Relaxed structures from a DFT study of the recoil ejection of SiF3 from the surface of Si0.5Ge0.5(100)-(2×1), with one H on each dimer atom, then modified (H replaced by F: 4.9 per nm²)

They can include metastable forms, forms that only their symmetry keeps from distorting, and reference structures, such as a clean host or a free molecule. Many lattices were held, and may come from another functional. Learned potentials proposed many of the starting structures, and made any amorphous part.

A slab (6 F, 28 Ge, 18 H and 28 Si atoms), relaxed in r2SCAN with the first 32 atoms held:
80
Lattice="11.0667 0 0 0 11.0667 0 0 0 26.1" pbc="T T F"
H 3.598 0.842 2.015
H 9.121 0.841 2.006
H 4.704 1.916 2.02
H 10.257 1.954 2.036
H 0.807 3.582 2.037
H 6.372 3.599 2.016
H 1.93 4.685 2.029
H 7.483 4.721 2.046
H 9.133 6.326 2.044
H 3.584 6.371 2
H 4.724 7.489 2.036
H 10.237 7.505 2.044
H 0.831 9.102 2.049
H 6.342 9.119 2.042
H 1.928 10.234 2.016
H 7.467 10.225 2.018
Ge 2.767 0 2.959
Ge 8.3 0 2.959
Si 0 2.767 2.959
Ge 5.533 2.767 2.959
Ge 2.767 5.533 2.959
Si 8.3 5.533 2.959
Si 0 8.3 2.959
Si 5.533 8.3 2.959
Si 1.383 1.383 4.343
Ge 6.917 1.383 4.343
Si 4.15 4.15 4.343
Ge 9.683 4.15 4.343
Si 1.383 6.917 4.343
Si 6.917 6.917 4.343
Ge 4.15 9.683 4.343
Ge 9.683 9.683 4.343
Si 2.721 2.808 5.693
Si 0.046 5.542 5.712
Ge 5.568 5.502 5.715
Ge 2.773 8.255 5.745
Si 8.261 8.301 5.709
Si 5.536 11.046 5.722
Ge 11.052 0.049 5.757
Ge 8.334 2.739 5.794
Ge 4.096 1.358 7.026
Ge 9.68 6.92 7.049
Si 1.383 9.685 7.023
Si 6.952 4.15 7.107
Si 1.368 4.176 7.129
Si 9.7 1.4 7.238
Ge 4.212 6.882 7.198
Ge 6.879 9.668 7.177
Ge 5.524 2.75 8.401
Si 8.29 5.562 8.418
Si 2.711 10.987 8.386
Si 0.029 2.813 8.533
Ge 0.007 8.388 8.469
Ge 2.754 5.531 8.63
Ge 8.3 11.057 8.64
Si 5.542 8.26 8.66
Si 1.41 1.331 9.757
Si 3.879 9.523 9.825
Ge 9.698 4.27 9.903
Si 7.054 6.886 9.924
Ge 6.764 1.374 9.986
Ge 4.229 4.084 9.972
Ge 1.772 7.388 9.982
Si 9.653 9.601 9.986
Ge 10.597 6.509 10.781
Si 4.816 0.303 11.112
Ge 3.197 2.159 11.127
Si 6.077 5.098 11.138
Si 0.032 11.06 11.103
Ge 7.77 3.324 11.213
Ge 8.668 7.944 11.497
F 10.258 0.988 12.053
F 1.005 10.233 12.083
H 5.714 5.472 12.533
F 5.212 11.018 12.635
H 8.162 2.985 12.663
F 1.229 3.915 13.043
Si 2.369 2.819 13.23
F 1.731 1.65 14.085
F 3.494 3.496 14.118
